Relaxed structures: Fddd RuGa2(111) on Aea2 Si2CN4(100)

3 cells of RuGa2(111) on 2 of Si2CN4(100), with [2-1-1] along [011]; the film is strained by +2.5% and −2.9% in the plane and +0.0% along its normal. The learned potential PET-MAD placed the film on the substrate, for up to three pairs of terminations. DFT then relaxed up to 6 Å on each side of the interface, with the rest of the substrate held and the rest of the film rigid, and the same atoms of each slab alone.

The interface (14 C, 72 Ga, 56 N, 36 Ru and 28 Si atoms), relaxed in r2SCAN+rVV10:
206
Lattice="-2.4176 6.9684 0 -9.6703 0 0 0 0 53.76" pbc="T T F"
N -10.403 2.68 6.521
N -5.568 2.68 6.521
N -7.784 0.836 6.947
N -2.949 0.836 6.947
Si -7.058 2.332 7.015
Si -2.223 2.332 7.015
N -9.822 5.425 7.008
N -4.987 5.425 7.008
C -9.958 6.603 6.977
C -5.122 6.603 6.977
Si -9.692 3.79 7.537
Si -4.857 3.79 7.537
N -8.007 3.497 7.813
N -3.172 3.497 7.813
N -10.408 3.741 9.153
N -5.573 3.741 9.153
Si -7.252 4.102 9.272
Si -2.417 4.102 9.272
N -7.523 5.763 9.455
N -2.688 5.763 9.455
C -7.47 6.93 9.754
C -2.635 6.93 9.754
N -9.898 1.131 10.041
N -5.063 1.131 10.041
Si -9.666 2.788 10.38
Si -4.831 2.788 10.38
N -7.998 3.189 10.54
N -3.163 3.189 10.54
N -10.407 3.167 11.891
N -5.572 3.167 11.891
Si -7.247 2.816 12.045
Si -2.412 2.816 12.045
N -7.527 1.196 12.43
N -2.692 1.196 12.43
C -7.495 0 12.571
C -2.66 0 12.571
N -9.944 5.772 12.712
N -5.109 5.772 12.712
Si -9.665 4.153 13.097
Si -4.83 4.153 13.097
N -7.989 3.801 13.251
N -3.154 3.801 13.251
N -10.407 3.801 14.614
N -5.572 3.801 14.614
Si -7.247 4.153 14.769
Si -2.412 4.153 14.769
N -7.527 5.772 15.153
N -2.692 5.772 15.153
C -5.077 0 15.294
C -0.242 0 15.294
N -9.944 1.196 15.436
N -5.109 1.196 15.436
Si -9.665 2.816 15.82
Si -4.83 2.816 15.82
N -7.989 3.167 15.975
N -3.154 3.167 15.975
N -10.407 3.167 17.338
N -5.572 3.167 17.338
Si -7.247 2.816 17.492
Si -2.412 2.816 17.492
N -7.527 1.196 17.877
N -2.692 1.196 17.877
C -7.495 0 18.018
C -2.66 0 18.018
N -9.944 5.772 18.159
N -5.109 5.772 18.159
Si -9.665 4.153 18.544
Si -4.83 4.153 18.544
N -7.989 3.801 18.698
N -3.154 3.801 18.698
N -10.397 3.801 20.075
N -5.574 3.774 20.055
Si -7.257 4.093 20.233
Si -2.402 4.164 20.207
N -2.674 5.784 20.61
N -4.984 1.131 20.697
N -7.585 5.697 20.687
C -7.463 6.897 20.691
C -0.29 0.005 20.801
N -10.059 1.188 21.005
Si -4.794 2.741 21.197
Si -9.7 2.822 21.325
N -7.994 3.039 21.387
N -3.133 3.126 21.367
N -5.575 2.991 22.723
N -7.223 0.705 22.83
Si -7.199 2.445 22.794
N -10.436 3.241 22.85
Si -2.43 2.842 22.909
N -5.22 5.735 23.233
C -5.102 6.941 23.259
N -2.634 1.182 23.354
C -9.496 6.616 23.382
Si -4.94 4.144 23.88
N -3.253 3.835 24.013
N -9.338 5.586 24.032
N -8.036 2.991 24.15
Si -9.543 3.825 24.281
Ga -2.588 3.849 25.731
Ga -8.051 2.017 25.75
Ga -6.571 6.802 25.889
Ga -5.503 3.71 26.245
Ga -1.391 1.302 26.36
Ga -9.503 6.02 26.359
Ru -10.044 3.566 26.712
Ru -5.965 1.275 26.943
Ru -4.406 5.947 26.935
Ru -9.002 0.837 27.781
Ga -1.98 5.315 27.849
Ru -3.484 3.217 27.912
Ru -7.471 5.518 27.867
Ga -7.552 3.05 27.995
Ga -3.518 0.723 28.107
Ga -1.143 2.443 28.93
Ga -6.787 0.098 28.989
Ga -5.214 4.768 28.969
Ga -5.332 2.238 29.313
Ga -9.384 4.546 29.257
Ga -3.65 6.869 29.277
Ga -8.43 1.822 30.176
Ga -2.767 4.169 30.183
Ga -6.816 6.468 30.223
Ru -2.987 1.631 30.538
Ru -7.042 3.937 30.529
Ru -11.06 6.274 30.527
Ru -6.097 1.138 31.449
Ru -10.126 3.461 31.449
Ru -4.485 5.784 31.449
Ga -0.685 0.949 31.724
Ga -4.714 3.272 31.724
Ga -8.744 5.595 31.724
Ga -3.785 0.478 32.667
Ga -7.814 2.801 32.667
Ga -2.173 5.124 32.667
Ga -7.99 0.277 32.979
Ga -2.349 2.6 32.979
Ga -6.379 4.923 32.979
Ga -5.455 2.125 33.922
Ga -9.485 4.448 33.922
Ga -3.844 6.771 33.922
Ru -9.711 1.935 34.193
Ru -4.07 4.257 34.193
Ru -8.1 6.58 34.193
Ru -3.134 1.454 35.143
Ru -7.163 3.776 35.143
Ru -11.192 6.099 35.143
Ga -7.392 1.265 35.417
Ga -1.751 3.587 35.417
Ga -5.781 5.91 35.417
Ga -0.822 0.793 36.36
Ga -4.851 3.116 36.36
Ga -8.881 5.439 36.36
Ga -5.027 0.592 36.672
Ga -9.057 2.915 36.672
Ga -3.416 5.238 36.672
Ga -8.133 0.117 37.616
Ga -2.492 2.44 37.616
Ga -6.522 4.763 37.616
Ru -6.748 2.25 37.887
Ru -10.778 4.573 37.887
Ru -5.137 6.896 37.887
Ru -9.841 1.769 38.836
Ru -4.2 4.092 38.836
Ru -8.229 6.415 38.836
Ga -4.429 1.58 39.111
Ga -8.459 3.903 39.111
Ga -2.818 6.225 39.111
Ga -7.529 1.109 40.054
Ga -1.889 3.432 40.054
Ga -5.918 5.754 40.054
Ga -2.064 0.908 40.366
Ga -6.094 3.23 40.366
Ga -10.123 5.553 40.366
Ga -5.17 0.433 41.309
Ga -9.2 2.756 41.309
Ga -3.559 5.078 41.309
Ru -9.426 0.242 41.58
Ru -3.785 2.565 41.58
Ru -7.815 4.888 41.58
Ru -6.89 2.101 42.493
Ru -10.919 4.424 42.493
Ru -5.278 6.746 42.493
Ga -1.466 1.911 42.81
Ga -5.495 4.234 42.81
Ga -9.525 6.557 42.81
Ga -4.591 1.457 43.747
Ga -8.621 3.78 43.747
Ga -2.98 6.103 43.747
Ga -8.78 1.259 44.081
Ga -3.139 3.582 44.081
Ga -7.169 5.905 44.081
Ga -2.304 0.722 44.947
Ga -6.333 3.045 44.947
Ga -10.362 5.368 44.947
Ru -6.495 0.558 45.154
Ru -10.525 2.881 45.154
Ru -4.884 5.203 45.154
Ru -9.516 0.144 46.224
Ru -3.875 2.467 46.224
Ru -7.904 4.79 46.224
Ga -4.415 0.042 46.642
Ga -8.444 2.365 46.642
Ga -2.803 4.688 46.642
Ga -1.73 1.535 47.257
Ga -5.76 3.858 47.257
Ga -9.789 6.181 47.257

The strained slab of Fddd RuGa2(111) alone (72 Ga and 36 Ru atoms), relaxed in r2SCAN+rVV10:
108
Lattice="-2.4176 6.9684 0 -9.6703 0 0 0 0 34.56" pbc="T T F"
Ga -8.114 2.241 6.524
Ga -2.473 4.564 6.524
Ga -6.502 6.887 6.524
Ga -1.417 1.436 7.133
Ga -5.446 3.759 7.133
Ga -9.477 6.082 7.134
Ru -5.953 1.32 7.593
Ru -9.982 3.643 7.593
Ru -4.341 5.965 7.593
Ru -9.002 0.919 8.617
Ru -3.362 3.242 8.617
Ru -7.391 5.565 8.617
Ga -3.477 0.747 8.83
Ga -7.506 3.071 8.83
Ga -11.536 5.393 8.831
Ga -6.733 0.18 9.716
Ga -1.092 2.502 9.715
Ga -5.122 4.825 9.715
Ga -5.254 2.292 10.05
Ga -9.284 4.615 10.05
Ga -3.643 6.938 10.05
Ga -8.377 1.865 10.98
Ga -2.736 4.188 10.98
Ga -6.765 6.51 10.98
Ru -2.946 1.667 11.292
Ru -6.975 3.99 11.292
Ru -11.005 6.313 11.292
Ru -6.046 1.185 12.216
Ru -10.076 3.508 12.216
Ru -4.435 5.831 12.216
Ga -0.635 0.996 12.49
Ga -4.664 3.319 12.49
Ga -8.693 5.642 12.49
Ga -3.735 0.525 13.433
Ga -7.764 2.848 13.433
Ga -2.123 5.171 13.433
Ga -7.94 0.324 13.745
Ga -2.299 2.647 13.745
Ga -6.328 4.97 13.745
Ga -5.405 2.172 14.689
Ga -9.434 4.495 14.689
Ga -3.793 6.818 14.689
Ru -9.661 1.982 14.96
Ru -4.02 4.304 14.96
Ru -8.049 6.627 14.96
Ru -3.083 1.501 15.909
Ru -7.113 3.824 15.909
Ru -11.142 6.146 15.909
Ga -7.342 1.312 16.184
Ga -1.701 3.635 16.184
Ga -5.73 5.957 16.184
Ga -0.772 0.841 17.127
Ga -4.801 3.163 17.127
Ga -8.831 5.486 17.127
Ga -4.977 0.639 17.439
Ga -9.006 2.962 17.439
Ga -3.365 5.285 17.439
Ga -8.083 0.165 18.382
Ga -2.442 2.487 18.382
Ga -6.471 4.81 18.382
Ru -6.698 2.297 18.653
Ru -10.727 4.62 18.653
Ru -5.086 6.943 18.653
Ru -9.791 1.816 19.603
Ru -4.15 4.139 19.603
Ru -8.179 6.462 19.603
Ga -4.379 1.627 19.878
Ga -8.408 3.95 19.878
Ga -2.767 6.273 19.878
Ga -7.479 1.156 20.821
Ga -1.838 3.479 20.821
Ga -5.867 5.801 20.821
Ga -2.014 0.955 21.132
Ga -6.043 3.277 21.132
Ga -10.073 5.6 21.132
Ga -5.12 0.48 22.076
Ga -9.149 2.803 22.076
Ga -3.509 5.125 22.076
Ru -9.376 0.289 22.347
Ru -3.735 2.612 22.347
Ru -7.764 4.935 22.347
Ru -6.84 2.148 23.259
Ru -10.869 4.471 23.259
Ru -5.228 6.793 23.259
Ga -1.416 1.958 23.577
Ga -5.445 4.281 23.577
Ga -9.474 6.604 23.577
Ga -4.541 1.504 24.513
Ga -8.571 3.827 24.513
Ga -2.93 6.15 24.513
Ga -8.73 1.306 24.848
Ga -3.089 3.629 24.848
Ga -7.119 5.952 24.848
Ga -2.253 0.769 25.713
Ga -6.283 3.092 25.713
Ga -10.312 5.415 25.713
Ru -6.445 0.605 25.92
Ru -10.475 2.928 25.92
Ru -4.833 5.25 25.92
Ru -9.466 0.191 26.99
Ru -3.825 2.514 26.99
Ru -7.854 4.837 26.99
Ga -4.364 0.089 27.409
Ga -8.394 2.412 27.409
Ga -2.753 4.735 27.409
Ga -1.68 1.582 28.024
Ga -5.71 3.905 28.024
Ga -9.739 6.228 28.024
